Relaxed crystal structures

TaS2 (R3m), no spin, relaxed in r2SCAN+rVV10:
{"group": "R3m", "cell": {"a": 3.343, "c": 35.922}, "sites": [["Ta", "3a", 0, 0, 0], ["Ta", "3a", 0, 0, 0.1659], ["S", "3a", 0, 0, 0.7092], ["S", "3a", 0, 0, 0.2908], ["S", "3a", 0, 0, 0.4564], ["S", "3a", 0, 0, 0.5424]]}

TaS2 (P3m1), relaxed in r2SCAN+rVV10:
{"group": "P3m1", "cell": {"a": 3.342, "c": 12.212}, "sites": [["Ta", "1a", 0, 0, 0], ["Ta", "1c", "2/3", "1/3", 0.5008], ["S", "1c", "2/3", "1/3", 0.1251], ["S", "1b", "1/3", "2/3", 0.8748], ["S", "1a", 0, 0, 0.3739], ["S", "1a", 0, 0, 0.6277]]}

TaS2 (C2/m), relaxed in r2SCAN+rVV10:
{"group": "C2/m", "cell": {"a": 15.675, "b": 3.371, "c": 11.657, "beta": 128.87}, "sites": [["Ta", "2a", 0, 0, 0], ["Ta", "2c", 0, 0, 0.5], ["Ta", "4i", 0.4994, 0, 0.2661], ["S", "4i", 0.1199, 0, 0.9321], ["S", "4i", 0.1286, 0, 0.4423], ["S", "4i", 0.629, 0, 0.6874], ["S", "4i", 0.6205, 0, 0.1879]]}
